Relaxed structures from a DFT study of an adlayer of atomic Br on Mo(111)

They can include metastable forms and reference structures, such as a clean host or a free molecule. Learned potentials proposed many of the starting structures, and made any amorphous part.

A slab (Br7Mo84), relaxed in rev-vdW-DF2 with the first 42 atoms held:
91
Lattice="11.7814 0 0 -5.8907 10.203 0 0 0 27.5" pbc="T T F"
Mo 9.257 0.486 6
Mo 1.683 1.943 6
Mo 5.891 3.401 6
Mo -1.683 4.859 6
Mo 2.525 6.316 6
Mo 6.732 7.774 6
Mo -0.841 9.231 6
Mo 6.732 0.972 6.909
Mo -0.841 2.429 6.909
Mo 3.366 3.887 6.909
Mo 7.574 5.344 6.909
Mo 0 6.802 6.909
Mo 4.208 8.26 6.909
Mo -3.366 9.717 6.909
Mo 0 0 7.818
Mo 4.208 1.458 7.818
Mo 8.415 2.915 7.818
Mo 0.842 4.373 7.818
Mo 5.049 5.83 7.818
Mo -2.525 7.288 7.818
Mo 1.683 8.745 7.818
Mo 9.257 0.486 8.727
Mo 1.683 1.943 8.727
Mo 5.891 3.401 8.727
Mo -1.683 4.859 8.727
Mo 2.525 6.316 8.727
Mo 6.732 7.774 8.727
Mo -0.841 9.231 8.727
Mo 6.732 0.972 9.636
Mo -0.841 2.429 9.636
Mo 3.366 3.887 9.636
Mo 7.574 5.344 9.636
Mo 0 6.802 9.636
Mo 4.208 8.26 9.636
Mo -3.366 9.717 9.636
Mo 0 0 10.545
Mo 4.208 1.458 10.545
Mo 8.415 2.915 10.545
Mo 0.842 4.373 10.545
Mo 5.049 5.83 10.545
Mo -2.525 7.288 10.545
Mo 1.683 8.745 10.545
Mo 9.258 0.486 11.471
Mo 1.681 1.94 11.471
Mo 5.891 3.401 11.47
Mo -1.685 4.858 11.474
Mo 2.522 6.314 11.47
Mo 6.732 7.774 11.472
Mo -0.843 9.227 11.472
Mo 6.74 0.958 12.347
Mo 3.361 3.877 12.341
Mo 7.573 5.348 12.35
Mo 4.214 8.258 12.347
Mo -0.849 2.424 12.355
Mo -0.004 6.793 12.351
Mo -3.365 9.715 12.353
Mo 0 0.003 13.345
Mo 4.213 1.448 13.331
Mo 8.405 2.917 13.338
Mo 0.829 4.363 13.338
Mo 5.045 5.829 13.332
Mo -2.526 7.29 13.346
Mo 1.685 8.729 13.332
Mo 9.253 0.487 14.187
Mo 1.675 1.928 14.182
Mo 5.89 3.406 14.161
Mo -1.68 4.851 14.189
Mo 2.508 6.323 14.168
Mo 6.727 7.771 14.189
Mo -0.851 9.222 14.181
Mo 6.75 0.933 15.035
Mo 3.358 3.864 15.019
Mo 7.555 5.365 15.048
Mo 4.22 8.257 15.044
Mo -0.882 2.428 15.06
Mo -0.005 6.781 15.059
Mo -3.361 9.736 15.056
Mo 4.249 1.472 15.827
Mo 8.362 2.94 15.848
Mo 4.985 5.815 15.827
Mo 0.881 4.323 15.85
Mo -2.533 7.278 15.87
Mo 1.679 8.736 15.852
Mo 5.884 10.196 15.87
Br 6.454 1.514 17.576
Br -0.262 2.393 17.591
Br 3.254 4.462 17.58
Br 8.128 5.189 17.59
Br -0.068 7.341 17.6
Br 3.927 8.713 17.595
Br -3.71 9.3 17.593

A slab (Br7Mo84), relaxed in rev-vdW-DF2 with the first 42 atoms held:
91
Lattice="11.7814 0 0 -5.8907 10.203 0 0 0 27.5" pbc="T T F"
Mo 9.257 0.486 6
Mo 1.683 1.943 6
Mo 5.891 3.401 6
Mo -1.683 4.859 6
Mo 2.525 6.316 6
Mo 6.732 7.774 6
Mo -0.841 9.231 6
Mo 6.732 0.972 6.909
Mo -0.841 2.429 6.909
Mo 3.366 3.887 6.909
Mo 7.574 5.344 6.909
Mo 0 6.802 6.909
Mo 4.208 8.26 6.909
Mo -3.366 9.717 6.909
Mo 0 0 7.818
Mo 4.208 1.458 7.818
Mo 8.415 2.915 7.818
Mo 0.842 4.373 7.818
Mo 5.049 5.83 7.818
Mo -2.525 7.288 7.818
Mo 1.683 8.745 7.818
Mo 9.257 0.486 8.727
Mo 1.683 1.943 8.727
Mo 5.891 3.401 8.727
Mo -1.683 4.859 8.727
Mo 2.525 6.316 8.727
Mo 6.732 7.774 8.727
Mo -0.841 9.231 8.727
Mo 6.732 0.972 9.636
Mo -0.841 2.429 9.636
Mo 3.366 3.887 9.636
Mo 7.574 5.344 9.636
Mo 0 6.802 9.636
Mo 4.208 8.26 9.636
Mo -3.366 9.717 9.636
Mo 0 0 10.545
Mo 4.208 1.458 10.545
Mo 8.415 2.915 10.545
Mo 0.842 4.373 10.545
Mo 5.049 5.83 10.545
Mo -2.525 7.288 10.545
Mo 1.683 8.745 10.545
Mo 9.257 0.482 11.47
Mo 1.683 1.944 11.471
Mo 5.888 3.401 11.473
Mo -1.684 4.859 11.472
Mo 2.524 6.314 11.474
Mo 6.733 7.77 11.472
Mo -0.842 9.227 11.471
Mo 6.718 0.966 12.349
Mo -0.847 2.432 12.342
Mo 4.214 8.252 12.349
Mo -3.368 9.706 12.347
Mo 3.363 3.89 12.352
Mo 7.574 5.339 12.354
Mo 0.002 6.806 12.357
Mo 4.19 1.455 13.332
Mo 8.404 2.905 13.331
Mo 0.84 4.378 13.34
Mo 5.05 5.821 13.346
Mo -2.521 7.277 13.344
Mo 1.689 8.744 13.336
Mo 5.891 10.198 13.331
Mo 9.256 0.472 14.16
Mo 1.693 1.943 14.167
Mo 5.883 3.403 14.181
Mo -1.697 4.863 14.181
Mo 2.511 6.305 14.19
Mo 6.726 7.77 14.186
Mo -0.844 9.223 14.189
Mo 6.685 0.963 15.036
Mo -0.86 2.433 15.02
Mo 4.234 8.255 15.046
Mo -3.378 9.692 15.045
Mo 3.348 3.888 15.06
Mo 7.584 5.318 15.056
Mo 0.019 6.827 15.061
Mo 0.013 0.049 15.829
Mo 8.401 2.857 15.825
Mo 4.195 1.455 15.853
Mo 0.77 4.35 15.851
Mo 5.04 5.832 15.87
Mo -2.539 7.283 15.871
Mo 1.726 8.764 15.851
Br 7.351 0.917 17.575
Br -0.28 2.226 17.58
Br 3.884 3.674 17.6
Br 7.374 5.863 17.592
Br -0.338 6.31 17.59
Br 3.797 7.857 17.59
Br -2.846 9.738 17.597

A slab (Br7Mo84), relaxed in rev-vdW-DF2 with the first 42 atoms held:
91
Lattice="11.7814 0 0 -5.8907 10.203 0 0 0 27.5" pbc="T T F"
Mo 9.257 0.486 6
Mo 1.683 1.943 6
Mo 5.891 3.401 6
Mo -1.683 4.859 6
Mo 2.525 6.316 6
Mo 6.732 7.774 6
Mo -0.841 9.231 6
Mo 6.732 0.972 6.909
Mo -0.841 2.429 6.909
Mo 3.366 3.887 6.909
Mo 7.574 5.344 6.909
Mo 0 6.802 6.909
Mo 4.208 8.26 6.909
Mo -3.366 9.717 6.909
Mo 0 0 7.818
Mo 4.208 1.458 7.818
Mo 8.415 2.915 7.818
Mo 0.842 4.373 7.818
Mo 5.049 5.83 7.818
Mo -2.525 7.288 7.818
Mo 1.683 8.745 7.818
Mo 9.257 0.486 8.727
Mo 1.683 1.943 8.727
Mo 5.891 3.401 8.727
Mo -1.683 4.859 8.727
Mo 2.525 6.316 8.727
Mo 6.732 7.774 8.727
Mo -0.841 9.231 8.727
Mo 6.732 0.972 9.636
Mo -0.841 2.429 9.636
Mo 3.366 3.887 9.636
Mo 7.574 5.344 9.636
Mo 0 6.802 9.636
Mo 4.208 8.26 9.636
Mo -3.366 9.717 9.636
Mo 0 0 10.545
Mo 4.208 1.458 10.545
Mo 8.415 2.915 10.545
Mo 0.842 4.373 10.545
Mo 5.049 5.83 10.545
Mo -2.525 7.288 10.545
Mo 1.683 8.745 10.545
Mo 9.256 0.482 11.468
Mo 1.684 1.943 11.468
Mo 5.886 3.4 11.474
Mo -1.685 4.858 11.469
Mo 2.525 6.317 11.473
Mo 6.733 7.769 11.473
Mo -0.842 9.23 11.472
Mo -0.843 2.425 12.326
Mo 6.718 0.968 12.353
Mo 3.363 3.89 12.352
Mo 7.569 5.335 12.352
Mo 0.005 6.81 12.351
Mo 4.215 8.255 12.351
Mo -3.359 9.702 12.352
Mo 4.19 1.455 13.34
Mo 8.403 2.902 13.335
Mo 0.836 4.38 13.336
Mo 5.046 5.826 13.346
Mo -2.521 7.271 13.339
Mo 1.688 8.753 13.339
Mo -5.883 10.194 13.334
Mo 9.253 0.469 14.163
Mo 1.686 1.948 14.162
Mo 5.886 3.397 14.189
Mo -1.7 4.859 14.162
Mo 2.518 6.312 14.188
Mo 6.726 7.771 14.188
Mo -0.847 9.228 14.209
Mo 6.687 0.976 15.049
Mo -0.847 2.421 14.992
Mo 0.024 6.826 15.046
Mo -3.361 9.67 15.047
Mo 3.329 3.898 15.056
Mo 7.571 5.304 15.053
Mo 4.233 8.274 15.054
Mo 0.038 0.059 15.845
Mo 8.443 2.842 15.845
Mo 0.753 4.375 15.846
Mo 4.155 1.484 15.854
Mo 5.042 5.826 15.865
Mo -2.537 7.232 15.854
Mo 1.723 8.763 15.855
Br 2.339 0.029 17.585
Br 7.275 0.86 17.586
Br -0.84 2.465 17.58
Br 3.927 3.738 17.591
Br 7.417 5.89 17.59
Br -0.367 6.415 17.587
Br 3.804 7.85 17.591

A slab (Br8Mo84), relaxed in rev-vdW-DF2 with the first 42 atoms held:
92
Lattice="11.7814 0 0 -5.8907 10.203 0 0 0 27.5" pbc="T T F"
Mo 9.257 0.486 6
Mo 1.683 1.943 6
Mo 5.891 3.401 6
Mo -1.683 4.859 6
Mo 2.525 6.316 6
Mo 6.732 7.774 6
Mo -0.841 9.231 6
Mo 6.732 0.972 6.909
Mo -0.841 2.429 6.909
Mo 3.366 3.887 6.909
Mo 7.574 5.344 6.909
Mo 0 6.802 6.909
Mo 4.208 8.26 6.909
Mo -3.366 9.717 6.909
Mo 0 0 7.818
Mo 4.208 1.458 7.818
Mo 8.415 2.915 7.818
Mo 0.842 4.373 7.818
Mo 5.049 5.83 7.818
Mo -2.525 7.288 7.818
Mo 1.683 8.745 7.818
Mo 9.257 0.486 8.727
Mo 1.683 1.943 8.727
Mo 5.891 3.401 8.727
Mo -1.683 4.859 8.727
Mo 2.525 6.316 8.727
Mo 6.732 7.774 8.727
Mo -0.841 9.231 8.727
Mo 6.732 0.972 9.636
Mo -0.841 2.429 9.636
Mo 3.366 3.887 9.636
Mo 7.574 5.344 9.636
Mo 0 6.802 9.636
Mo 4.208 8.26 9.636
Mo -3.366 9.717 9.636
Mo 0 0 10.545
Mo 4.208 1.458 10.545
Mo 8.415 2.915 10.545
Mo 0.842 4.373 10.545
Mo 5.049 5.83 10.545
Mo -2.525 7.288 10.545
Mo 1.683 8.745 10.545
Mo 9.257 0.473 11.466
Mo 1.681 1.944 11.469
Mo 5.883 3.4 11.464
Mo -1.678 4.865 11.467
Mo 2.522 6.315 11.473
Mo 6.727 7.771 11.472
Mo -0.841 9.229 11.472
Mo 3.359 3.885 12.349
Mo -3.367 9.716 12.327
Mo 6.736 0.968 12.354
Mo -0.85 2.425 12.355
Mo 7.578 5.335 12.352
Mo -0.003 6.801 12.356
Mo 4.202 8.25 12.355
Mo 4.212 1.46 13.331
Mo 8.417 2.908 13.263
Mo 0.823 4.375 13.332
Mo 5.045 5.815 13.334
Mo -2.529 7.28 13.338
Mo 1.684 8.742 13.346
Mo 5.88 10.197 13.334
Mo 9.243 0.493 14.187
Mo 1.685 1.942 14.156
Mo 5.902 3.387 14.174
Mo -1.692 4.849 14.207
Mo 2.522 6.308 14.188
Mo 6.71 7.78 14.156
Mo -0.848 9.214 14.164
Mo 3.328 3.873 15.047
Mo -3.368 9.729 14.998
Mo 6.752 0.992 15.065
Mo -0.866 2.415 15.069
Mo 7.584 5.302 15.053
Mo -0.021 6.821 15.064
Mo 4.22 8.226 15.061
Mo 4.217 1.422 15.847
Mo 0.839 4.358 15.843
Mo 5.076 5.789 15.838
Mo -2.629 7.326 15.845
Mo -0.002 0.028 15.851
Mo 8.406 2.907 15.883
Mo 1.663 8.733 15.859
Br 6.148 0.246 17.523
Br 0.127 2.326 17.533
Br 7.233 6.216 17.523
Br 4.028 3.795 17.559
Br 0.47 6.474 17.6
Br 4.011 8.877 17.57
Br -3.362 9.669 17.563
Br 8.442 2.916 18.308

A slab (Br8Mo84), relaxed in rev-vdW-DF2 with the first 42 atoms held:
92
Lattice="11.7814 0 0 -5.8907 10.203 0 0 0 27.5" pbc="T T F"
Mo 9.257 0.486 6
Mo 1.683 1.943 6
Mo 5.891 3.401 6
Mo -1.683 4.859 6
Mo 2.525 6.316 6
Mo 6.732 7.774 6
Mo -0.841 9.231 6
Mo 6.732 0.972 6.909
Mo -0.841 2.429 6.909
Mo 3.366 3.887 6.909
Mo 7.574 5.344 6.909
Mo 0 6.802 6.909
Mo 4.208 8.26 6.909
Mo -3.366 9.717 6.909
Mo 0 0 7.818
Mo 4.208 1.458 7.818
Mo 8.415 2.915 7.818
Mo 0.842 4.373 7.818
Mo 5.049 5.83 7.818
Mo -2.525 7.288 7.818
Mo 1.683 8.745 7.818
Mo 9.257 0.486 8.727
Mo 1.683 1.943 8.727
Mo 5.891 3.401 8.727
Mo -1.683 4.859 8.727
Mo 2.525 6.316 8.727
Mo 6.732 7.774 8.727
Mo -0.841 9.231 8.727
Mo 6.732 0.972 9.636
Mo -0.841 2.429 9.636
Mo 3.366 3.887 9.636
Mo 7.574 5.344 9.636
Mo 0 6.802 9.636
Mo 4.208 8.26 9.636
Mo -3.366 9.717 9.636
Mo 0 0 10.545
Mo 4.208 1.458 10.545
Mo 8.415 2.915 10.545
Mo 0.842 4.373 10.545
Mo 5.049 5.83 10.545
Mo -2.525 7.288 10.545
Mo 1.683 8.745 10.545
Mo 9.256 0.484 11.47
Mo 1.685 1.931 11.464
Mo 5.888 3.401 11.471
Mo -1.695 4.859 11.464
Mo 2.531 6.322 11.466
Mo 6.73 7.772 11.473
Mo -0.844 9.228 11.472
Mo 6.731 0.968 12.33
Mo -0.841 2.429 12.349
Mo 3.359 3.88 12.349
Mo 0.003 6.795 12.35
Mo 7.564 5.346 12.356
Mo 4.216 8.261 12.356
Mo -3.368 9.703 12.356
Mo 0.006 0 13.336
Mo 4.198 1.449 13.335
Mo 8.41 2.916 13.335
Mo 0.837 4.367 13.257
Mo 5.037 5.833 13.337
Mo -2.531 7.27 13.336
Mo 1.685 8.738 13.335
Mo 9.246 0.469 14.162
Mo 1.672 1.949 14.177
Mo 5.897 3.397 14.161
Mo -1.678 4.85 14.176
Mo 2.511 6.303 14.176
Mo 6.725 7.768 14.216
Mo -0.856 9.236 14.161
Mo 6.726 0.964 15.009
Mo -0.835 2.457 15.055
Mo 3.325 3.873 15.055
Mo 7.529 5.324 15.062
Mo 0.016 6.766 15.054
Mo 4.211 8.292 15.061
Mo -3.346 9.683 15.06
Mo 0.001 0.042 15.844
Mo 4.996 5.808 15.842
Mo -2.494 7.252 15.842
Mo 4.214 1.484 15.852
Mo 8.424 2.877 15.853
Mo 0.834 4.365 15.874
Mo 1.637 8.738 15.852
Br 10.352 1.678 17.524
Br 4.304 3.75 17.523
Br -0.366 7.682 17.524
Br 2.254 0.119 17.569
Br 6.731 0.98 17.566
Br 8.233 5.265 17.569
Br 3.811 7.723 17.569
Br 0.842 4.38 18.3

A slab (Br8Mo84), relaxed in rev-vdW-DF2 with the first 42 atoms held:
92
Lattice="11.7814 0 0 -5.8907 10.203 0 0 0 27.5" pbc="T T F"
Mo 9.257 0.486 6
Mo 1.683 1.943 6
Mo 5.891 3.401 6
Mo -1.683 4.859 6
Mo 2.525 6.316 6
Mo 6.732 7.774 6
Mo -0.841 9.231 6
Mo 6.732 0.972 6.909
Mo -0.841 2.429 6.909
Mo 3.366 3.887 6.909
Mo 7.574 5.344 6.909
Mo 0 6.802 6.909
Mo 4.208 8.26 6.909
Mo -3.366 9.717 6.909
Mo 0 0 7.818
Mo 4.208 1.458 7.818
Mo 8.415 2.915 7.818
Mo 0.842 4.373 7.818
Mo 5.049 5.83 7.818
Mo -2.525 7.288 7.818
Mo 1.683 8.745 7.818
Mo 9.257 0.486 8.727
Mo 1.683 1.943 8.727
Mo 5.891 3.401 8.727
Mo -1.683 4.859 8.727
Mo 2.525 6.316 8.727
Mo 6.732 7.774 8.727
Mo -0.841 9.231 8.727
Mo 6.732 0.972 9.636
Mo -0.841 2.429 9.636
Mo 3.366 3.887 9.636
Mo 7.574 5.344 9.636
Mo 0 6.802 9.636
Mo 4.208 8.26 9.636
Mo -3.366 9.717 9.636
Mo 0 0 10.545
Mo 4.208 1.458 10.545
Mo 8.415 2.915 10.545
Mo 0.842 4.373 10.545
Mo 5.049 5.83 10.545
Mo -2.525 7.288 10.545
Mo 1.683 8.745 10.545
Mo 9.245 0.486 11.464
Mo 1.689 1.95 11.466
Mo 5.888 3.399 11.473
Mo -1.686 4.855 11.472
Mo 2.524 6.314 11.471
Mo 6.734 7.762 11.464
Mo -0.844 9.231 11.471
Mo -0.838 2.422 12.35
Mo -0.001 6.798 12.331
Mo 4.208 8.259 12.35
Mo -3.373 9.711 12.349
Mo 6.723 0.973 12.356
Mo 3.375 3.889 12.356
Mo 7.572 5.33 12.356
Mo 4.195 1.46 13.337
Mo 8.408 2.897 13.336
Mo 0.844 4.365 13.336
Mo 5.055 5.83 13.336
Mo -2.534 7.279 13.334
Mo 1.678 8.747 13.335
Mo 5.886 10.198 13.258
Mo 9.262 0.478 14.177
Mo 1.669 1.931 14.176
Mo 5.884 3.396 14.215
Mo -1.698 4.862 14.161
Mo 2.515 6.3 14.162
Mo 6.721 7.78 14.178
Mo -0.836 9.227 14.16
Mo -0.006 6.795 15.009
Mo 6.688 0.952 15.062
Mo -0.825 2.394 15.055
Mo 3.369 3.92 15.061
Mo 7.594 5.31 15.06
Mo 4.215 8.286 15.056
Mo -3.407 9.704 15.055
Mo 4.155 1.436 15.842
Mo 8.444 2.879 15.842
Mo 5.05 5.871 15.844
Mo 0.795 4.367 15.852
Mo -2.517 7.314 15.851
Mo 1.692 8.707 15.852
Mo 5.884 10.195 15.875
Br -1.207 3.307 17.524
Br 3.619 7.507 17.525
Br -2.426 9.578 17.523
Br 7.387 0.892 17.57
Br 2.974 3.351 17.57
Br 7.302 5.94 17.57
Br 0 6.798 17.568
Br -5.889 10.201 18.301

A slab (Br9Mo84), relaxed in rev-vdW-DF2 with the first 42 atoms held:
93
Lattice="11.7814 0 0 -5.8907 10.203 0 0 0 27.5" pbc="T T F"
Mo 9.257 0.486 6
Mo 1.683 1.943 6
Mo 5.891 3.401 6
Mo -1.683 4.859 6
Mo 2.525 6.316 6
Mo 6.732 7.774 6
Mo -0.841 9.231 6
Mo 6.732 0.972 6.909
Mo -0.841 2.429 6.909
Mo 3.366 3.887 6.909
Mo 7.574 5.344 6.909
Mo 0 6.802 6.909
Mo 4.208 8.26 6.909
Mo -3.366 9.717 6.909
Mo 0 0 7.818
Mo 4.208 1.458 7.818
Mo 8.415 2.915 7.818
Mo 0.842 4.373 7.818
Mo 5.049 5.83 7.818
Mo -2.525 7.288 7.818
Mo 1.683 8.745 7.818
Mo 9.257 0.486 8.727
Mo 1.683 1.943 8.727
Mo 5.891 3.401 8.727
Mo -1.683 4.859 8.727
Mo 2.525 6.316 8.727
Mo 6.732 7.774 8.727
Mo -0.841 9.231 8.727
Mo 6.732 0.972 9.636
Mo -0.841 2.429 9.636
Mo 3.366 3.887 9.636
Mo 7.574 5.344 9.636
Mo 0 6.802 9.636
Mo 4.208 8.26 9.636
Mo -3.366 9.717 9.636
Mo 0 0 10.545
Mo 4.208 1.458 10.545
Mo 8.415 2.915 10.545
Mo 0.842 4.373 10.545
Mo 5.049 5.83 10.545
Mo -2.525 7.288 10.545
Mo 1.683 8.745 10.545
Mo 9.261 0.478 11.464
Mo 1.685 1.931 11.463
Mo 5.891 3.407 11.466
Mo -1.695 4.859 11.464
Mo 2.531 6.324 11.464
Mo 6.73 7.773 11.473
Mo -0.852 9.227 11.465
Mo 6.731 0.968 12.324
Mo -0.838 2.426 12.347
Mo 3.361 3.886 12.346
Mo -0.001 6.794 12.347
Mo 7.561 5.361 12.372
Mo 4.228 8.255 12.371
Mo -3.379 9.695 12.372
Mo 4.206 1.465 13.321
Mo 8.421 2.902 13.318
Mo 0.838 4.368 13.257
Mo 5.043 5.838 13.336
Mo -2.539 7.275 13.336
Mo 1.667 8.738 13.32
Mo -5.882 10.194 13.336
Mo 9.25 0.455 14.155
Mo 1.678 1.957 14.169
Mo 5.909 3.408 14.155
Mo -1.673 4.844 14.168
Mo 2.503 6.305 14.169
Mo -0.871 9.24 14.155
Mo 6.726 7.769 14.333
Mo 6.728 0.966 14.992
Mo -0.815 2.457 15.054
Mo 3.319 3.891 15.053
Mo 7.571 5.232 15.074
Mo 0.006 6.753 15.054
Mo 4.109 8.302 15.076
Mo -3.286 9.768 15.078
Mo 0.032 0.001 15.828
Mo 4.249 1.538 15.847
Mo 8.456 2.823 15.846
Mo 5.015 5.858 15.827
Mo -2.548 7.246 15.825
Mo 1.576 8.741 15.846
Mo 0.835 4.367 15.888
Br 6.727 7.769 17.095
Br 10.395 1.586 17.503
Br 4.355 3.836 17.505
Br -0.467 7.685 17.503
Br 2.431 0.517 17.558
Br 6.724 0.969 17.555
Br 8.489 4.914 17.552
Br 3.373 7.676 17.555
Br 0.834 4.371 18.31

A slab (Br9Mo84), relaxed in rev-vdW-DF2 with the first 42 atoms held:
93
Lattice="11.7814 0 0 -5.8907 10.203 0 0 0 27.5" pbc="T T F"
Mo 9.257 0.486 6
Mo 1.683 1.943 6
Mo 5.891 3.401 6
Mo -1.683 4.859 6
Mo 2.525 6.316 6
Mo 6.732 7.774 6
Mo -0.841 9.231 6
Mo 6.732 0.972 6.909
Mo -0.841 2.429 6.909
Mo 3.366 3.887 6.909
Mo 7.574 5.344 6.909
Mo 0 6.802 6.909
Mo 4.208 8.26 6.909
Mo -3.366 9.717 6.909
Mo 0 0 7.818
Mo 4.208 1.458 7.818
Mo 8.415 2.915 7.818
Mo 0.842 4.373 7.818
Mo 5.049 5.83 7.818
Mo -2.525 7.288 7.818
Mo 1.683 8.745 7.818
Mo 9.257 0.486 8.727
Mo 1.683 1.943 8.727
Mo 5.891 3.401 8.727
Mo -1.683 4.859 8.727
Mo 2.525 6.316 8.727
Mo 6.732 7.774 8.727
Mo -0.841 9.231 8.727
Mo 6.732 0.972 9.636
Mo -0.841 2.429 9.636
Mo 3.366 3.887 9.636
Mo 7.574 5.344 9.636
Mo 0 6.802 9.636
Mo 4.208 8.26 9.636
Mo -3.366 9.717 9.636
Mo 0 0 10.545
Mo 4.208 1.458 10.545
Mo 8.415 2.915 10.545
Mo 0.842 4.373 10.545
Mo 5.049 5.83 10.545
Mo -2.525 7.288 10.545
Mo 1.683 8.745 10.545
Mo 9.253 0.487 11.469
Mo 1.677 1.944 11.467
Mo 5.893 3.401 11.471
Mo -1.685 4.851 11.464
Mo 2.52 6.308 11.468
Mo 6.724 7.768 11.464
Mo -0.837 9.232 11.46
Mo 3.37 3.876 12.345
Mo -0.012 6.791 12.345
Mo 4.202 8.25 12.335
Mo 6.724 0.968 12.367
Mo -0.845 2.427 12.352
Mo 7.572 5.342 12.361
Mo -3.36 9.709 12.355
Mo 4.202 1.443 13.296
Mo 8.412 2.922 13.336
Mo 0.839 4.363 13.335
Mo 5.048 5.814 13.335
Mo -2.527 7.29 13.268
Mo 1.66 8.739 13.306
Mo 5.885 10.194 13.312
Mo 9.261 0.484 14.149
Mo 2.513 6.312 14.147
Mo 1.68 1.944 14.172
Mo 5.873 3.367 14.182
Mo -1.705 4.876 14.18
Mo 6.738 7.76 14.175
Mo -0.862 9.222 14.208
Mo -0.83 2.413 15.049
Mo 3.372 3.845 15.049
Mo 4.158 8.236 15.011
Mo 6.712 0.981 15.075
Mo 7.591 5.385 15.081
Mo -0.023 6.785 15.064
Mo -3.375 9.693 15.074
Mo 8.423 2.886 15.837
Mo 5.019 5.8 15.846
Mo 1.703 8.77 15.811
Mo 5.86 10.145 15.814
Mo 4.176 1.417 15.902
Mo 0.833 4.423 15.852
Mo -2.554 7.282 15.892
Br 1.872 0.376 17.517
Br 8.02 0.664 17.465
Br 3.058 4.521 17.528
Br 6.937 4.553 17.48
Br 4.849 8.1 17.522
Br -0.958 3.166 17.554
Br 0.676 7.125 17.576
Br 4.93 1.537 18.262
Br -2.814 7.312 18.301

A slab (Br9Mo84), relaxed in rev-vdW-DF2 with the first 42 atoms held:
93
Lattice="11.7814 0 0 -5.8907 10.203 0 0 0 27.5" pbc="T T F"
Mo 9.257 0.486 6
Mo 1.683 1.943 6
Mo 5.891 3.401 6
Mo -1.683 4.859 6
Mo 2.525 6.316 6
Mo 6.732 7.774 6
Mo -0.841 9.231 6
Mo 6.732 0.972 6.909
Mo -0.841 2.429 6.909
Mo 3.366 3.887 6.909
Mo 7.574 5.344 6.909
Mo 0 6.802 6.909
Mo 4.208 8.26 6.909
Mo -3.366 9.717 6.909
Mo 0 0 7.818
Mo 4.208 1.458 7.818
Mo 8.415 2.915 7.818
Mo 0.842 4.373 7.818
Mo 5.049 5.83 7.818
Mo -2.525 7.288 7.818
Mo 1.683 8.745 7.818
Mo 9.257 0.486 8.727
Mo 1.683 1.943 8.727
Mo 5.891 3.401 8.727
Mo -1.683 4.859 8.727
Mo 2.525 6.316 8.727
Mo 6.732 7.774 8.727
Mo -0.841 9.231 8.727
Mo 6.732 0.972 9.636
Mo -0.841 2.429 9.636
Mo 3.366 3.887 9.636
Mo 7.574 5.344 9.636
Mo 0 6.802 9.636
Mo 4.208 8.26 9.636
Mo -3.366 9.717 9.636
Mo 0 0 10.545
Mo 4.208 1.458 10.545
Mo 8.415 2.915 10.545
Mo 0.842 4.373 10.545
Mo 5.049 5.83 10.545
Mo -2.525 7.288 10.545
Mo 1.683 8.745 10.545
Mo 9.258 0.492 11.466
Mo 1.671 1.944 11.464
Mo 5.897 3.409 11.464
Mo -1.685 4.857 11.473
Mo 2.514 6.312 11.466
Mo 6.736 7.766 11.464
Mo -0.84 9.218 11.463
Mo 6.727 0.971 12.346
Mo 3.365 3.879 12.347
Mo 4.206 8.256 12.324
Mo -3.363 9.714 12.347
Mo -0.854 2.446 12.372
Mo 7.594 5.34 12.372
Mo -0.013 6.78 12.373
Mo 4.204 1.453 13.257
Mo 8.409 2.924 13.336
Mo 0.827 4.36 13.336
Mo 5.034 5.823 13.32
Mo -2.516 7.278 13.336
Mo 1.681 8.753 13.321
Mo 5.896 10.19 13.318
Mo 9.275 0.493 14.155
Mo 1.693 1.929 14.168
Mo 5.869 3.39 14.168
Mo 2.495 6.325 14.154
Mo 6.725 7.744 14.154
Mo -0.847 9.245 14.169
Mo -1.689 4.854 14.334
Mo 4.203 8.254 14.992
Mo 6.685 0.976 15.053
Mo -0.844 2.316 15.075
Mo 3.372 3.838 15.054
Mo 7.473 5.388 15.076
Mo 0.082 6.854 15.078
Mo -3.339 9.744 15.053
Mo 8.381 2.943 15.827
Mo 0.818 4.331 15.825
Mo 4.941 5.827 15.847
Mo -2.493 7.289 15.828
Mo 1.725 8.828 15.847
Mo 5.932 10.11 15.846
Mo 4.201 1.452 15.888
Br -1.688 4.852 17.096
Br 7.721 0.922 17.505
Br 2.898 4.77 17.503
Br -3.91 8.873 17.504
Br 0.074 1.998 17.552
Br 6.739 4.762 17.556
Br -0.093 7.803 17.559
Br 4.2 8.256 17.555
Br 4.2 1.457 18.31
